Relaxed structures: P42/mnm MnO2(100) on I-42d CdSiAs2(110)

4 cells of MnO2(100) on 1 of CdSiAs2(110), with [01-2] along [1-11]; the film is strained by −4.6% and −4.8% in the plane and +5.3% along its normal. The learned potential PET-MAD placed the film on the substrate, for up to three pairs of terminations. DFT then relaxed up to 6 Å on each side of the interface, with the rest of the substrate held and the rest of the film rigid, and the same atoms of each slab alone.

The interface (22 As, 11 Cd, 40 Mn, 80 O and 11 Si atoms), relaxed in r2SCAN+rVV10:
164
Lattice="6.8707 0 0 -1.8043 6.6295 0 0 0 60.48" pbc="T T F"
As 2.677 6.015 7.261
As -0.189 2.437 7.756
Si 6.366 0.138 8.212
Cd 2.218 3.59 8.156
As -0.794 5.722 9.642
Cd 1.731 6.607 9.73
Si 5.933 3.349 9.8
As 3.702 2.596 10.06
As 0.249 2.643 11.749
Cd 0.019 0.017 11.936
Si 2.505 3.314 11.946
As 2.62 5.673 12.077
As 3.515 2.352 13.842
Si 3.435 0 14.01
Cd -0.902 3.315 14.01
As -0.618 5.935 14.179
As 2.818 5.935 15.927
Si 0 0 16.096
Cd 2.533 3.315 16.096
As 0.08 2.352 16.265
As -0.822 5.667 18.013
Cd 3.435 0 18.182
Si -0.902 3.315 18.182
As 3.72 2.62 18.351
As 0.285 2.62 20.099
Cd 0 0 20.268
Si 2.533 3.315 20.268
As 2.613 5.667 20.436
As 3.515 2.352 22.185
Si 3.435 0 22.354
Cd -0.902 3.315 22.354
As -0.618 5.935 22.522
As 2.784 5.897 24.278
Si 5.024 6.604 24.405
Cd 2.501 3.263 24.475
As 0.032 2.312 24.641
As -0.733 5.561 26.188
Cd 3.399 0.099 26.498
Si 5.907 3.252 26.579
As 3.64 2.669 26.79
Cd 5.015 6.469 28.258
As 0.288 2.524 28.427
Si 2.388 3.609 28.575
As 2.542 5.882 28.766
O 4.828 1.9 30.239
O 2.627 3.312 30.199
O 0.384 5.124 30.33
O 0.116 0.083 30.382
Mn 2.019 4.962 31.147
Mn 6.402 1.64 31.163
Mn 4.197 3.155 31.301
Mn -0.185 6.482 31.338
O 5.885 3.253 31.949
O 3.72 4.856 31.919
O 1.574 6.553 31.927
O 1.221 1.571 31.951
O 5.673 0.692 32.712
O 3.525 2.363 32.745
O 1.33 4.006 32.71
O -0.817 5.682 32.776
Mn 4.023 0.746 33.513
Mn 1.828 2.422 33.499
Mn -0.32 4.06 33.526
Mn 4.345 5.726 33.485
O 2.343 0.82 34.288
O 0.167 2.469 34.287
O 4.866 4.133 34.289
O 2.69 5.779 34.279
O 4.686 1.639 35.012
O 2.514 3.303 35.011
O 0.345 4.951 35.019
O 5.044 6.617 35.005
Mn 6.35 1.577 35.802
Mn 4.181 3.234 35.802
Mn 2.012 4.892 35.802
Mn -0.157 6.549 35.802
O 1.118 1.467 36.618
O 5.82 3.125 36.618
O 3.651 4.782 36.618
O 1.483 6.439 36.618
O 5.637 0.638 37.291
O 3.469 2.296 37.291
O 1.3 3.953 37.291
O -0.869 5.611 37.291
Mn 3.998 0.748 38.108
Mn 1.829 2.406 38.108
Mn -0.34 4.063 38.108
Mn 4.362 5.721 38.108
O 2.358 0.858 38.925
O 0.189 2.516 38.925
O 4.891 4.173 38.925
O 2.722 5.83 38.925
O 0.007 0.029 39.597
O 4.709 1.687 39.597
O 2.54 3.344 39.597
O 0.371 5.001 39.597
Mn 6.35 1.577 40.414
Mn 4.181 3.234 40.414
Mn 2.012 4.892 40.414
Mn -0.157 6.549 40.414
O 1.118 1.467 41.23
O 5.82 3.125 41.23
O 3.651 4.782 41.23
O 1.483 6.439 41.23
O 5.637 0.638 41.903
O 3.469 2.296 41.903
O 1.3 3.953 41.903
O -0.869 5.611 41.903
Mn 3.998 0.748 42.72
Mn 1.829 2.406 42.72
Mn -0.34 4.063 42.72
Mn 4.362 5.721 42.72
O 2.358 0.858 43.537
O 0.189 2.516 43.537
O 4.891 4.173 43.537
O 2.722 5.83 43.537
O 0.007 0.029 44.209
O 4.709 1.687 44.209
O 2.54 3.344 44.209
O 0.371 5.001 44.209
Mn 6.35 1.577 45.026
Mn 4.181 3.234 45.026
Mn 2.012 4.892 45.026
Mn -0.157 6.549 45.026
O 1.118 1.467 45.843
O 5.82 3.125 45.843
O 3.651 4.782 45.843
O 1.483 6.439 45.843
O 5.637 0.638 46.515
O 3.469 2.296 46.515
O 1.3 3.953 46.515
O -0.869 5.611 46.515
Mn 3.998 0.748 47.332
Mn 1.829 2.406 47.332
Mn -0.34 4.063 47.332
Mn 4.362 5.721 47.332
O 2.36 0.852 48.14
O 0.191 2.509 48.14
O 4.893 4.166 48.14
O 2.724 5.824 48.14
O 0.013 0.026 48.856
O 4.715 1.683 48.856
O 2.546 3.341 48.856
O 0.377 4.998 48.856
Mn 6.353 1.579 49.657
Mn 4.184 3.237 49.657
Mn 2.016 4.894 49.657
Mn -0.153 6.551 49.657
O 1.162 1.53 50.42
O 5.864 3.187 50.42
O 3.695 4.845 50.42
O 1.526 6.502 50.42
O 5.716 0.744 51.223
O 3.547 2.401 51.223
O 1.378 4.058 51.223
O -0.791 5.716 51.223
Mn 3.966 0.701 51.948
Mn 1.798 2.358 51.948
Mn -0.371 4.016 51.948
Mn 4.331 5.673 51.948
O 2.529 1.067 52.931
O 0.36 2.725 52.931
O 5.062 4.382 52.931
O 2.893 6.039 52.931

The strained slab of P42/mnm MnO2(100) alone (40 Mn and 80 O atoms), relaxed in r2SCAN+rVV10:
120
Lattice="6.8707 0 0 -1.8043 6.6295 0 0 0 35.84" pbc="T T F"
O -0.035 0.16 6.653
O 4.667 1.817 6.653
O 2.498 3.475 6.653
O 0.33 5.132 6.653
Mn 6.149 1.509 7.603
Mn 3.98 3.166 7.603
Mn 1.811 4.824 7.603
Mn -0.357 6.481 7.603
O 1.022 1.542 8.318
O 5.724 3.2 8.318
O 3.555 4.857 8.318
O 1.386 6.515 8.318
O 5.514 0.678 9.066
O 3.345 2.335 9.066
O 1.176 3.993 9.066
O -0.993 5.65 9.066
Mn 3.823 0.714 9.84
Mn 1.654 2.371 9.84
Mn -0.514 4.028 9.84
Mn 4.188 5.686 9.84
O 2.167 0.794 10.636
O -0.001 2.452 10.636
O 4.7 4.109 10.636
O 2.532 5.766 10.636
O 4.516 1.621 11.357
O 2.348 3.279 11.358
O 0.179 4.936 11.358
O 4.881 6.593 11.357
Mn 6.175 1.547 12.154
Mn 4.007 3.204 12.154
Mn 1.838 4.862 12.154
Mn -0.331 6.519 12.154
O 0.944 1.437 12.97
O 5.646 3.095 12.97
O 3.477 4.752 12.97
O 1.309 6.41 12.97
O 5.463 0.609 13.643
O 3.294 2.266 13.643
O 1.126 3.923 13.643
O -1.043 5.581 13.643
Mn 3.824 0.719 14.46
Mn 1.655 2.376 14.46
Mn -0.514 4.033 14.46
Mn 4.188 5.691 14.46
O 2.184 0.829 15.277
O 0.015 2.486 15.277
O 4.717 4.143 15.277
O 2.548 5.801 15.277
O 6.704 0 15.949
O 4.535 1.657 15.949
O 2.366 3.314 15.949
O 0.197 4.972 15.949
Mn 6.175 1.547 16.766
Mn 4.007 3.204 16.766
Mn 1.838 4.862 16.766
Mn -0.331 6.519 16.766
O 0.944 1.437 17.582
O 5.646 3.095 17.582
O 3.477 4.752 17.582
O 1.309 6.41 17.582
O 5.463 0.609 18.255
O 3.294 2.266 18.255
O 1.126 3.923 18.255
O -1.043 5.581 18.255
Mn 3.824 0.719 19.072
Mn 1.655 2.376 19.072
Mn -0.514 4.033 19.072
Mn 4.188 5.691 19.072
O 2.184 0.829 19.889
O 0.015 2.486 19.889
O 4.717 4.143 19.889
O 2.548 5.801 19.889
O 6.704 0 20.562
O 4.535 1.657 20.562
O 2.366 3.314 20.562
O 0.197 4.972 20.562
Mn 6.175 1.547 21.378
Mn 4.007 3.204 21.378
Mn 1.838 4.862 21.378
Mn -0.331 6.519 21.378
O 0.944 1.437 22.195
O 5.646 3.095 22.195
O 3.477 4.752 22.195
O 1.309 6.41 22.195
O 5.463 0.609 22.867
O 3.294 2.266 22.867
O 1.126 3.923 22.867
O -1.043 5.581 22.867
Mn 3.824 0.719 23.684
Mn 1.655 2.376 23.684
Mn -0.514 4.033 23.684
Mn 4.188 5.691 23.684
O 2.185 0.822 24.492
O 0.017 2.479 24.492
O 4.719 4.136 24.492
O 2.55 5.794 24.492
O 4.541 1.653 25.208
O 2.372 3.311 25.208
O 0.203 4.968 25.208
O 4.905 6.626 25.208
Mn 6.179 1.549 26.01
Mn 4.01 3.207 26.01
Mn 1.842 4.864 26.01
Mn -0.327 6.521 26.01
O 0.988 1.5 26.772
O 5.689 3.157 26.772
O 3.521 4.815 26.772
O 1.352 6.472 26.772
O 5.541 0.714 27.575
O 3.373 2.371 27.575
O 1.204 4.029 27.575
O -0.965 5.686 27.575
Mn 3.792 0.671 28.3
Mn 1.623 2.329 28.3
Mn -0.545 3.986 28.3
Mn 4.156 5.643 28.3
O 2.354 1.037 29.283
O 0.186 2.695 29.283
O 4.888 4.352 29.283
O 2.719 6.01 29.283
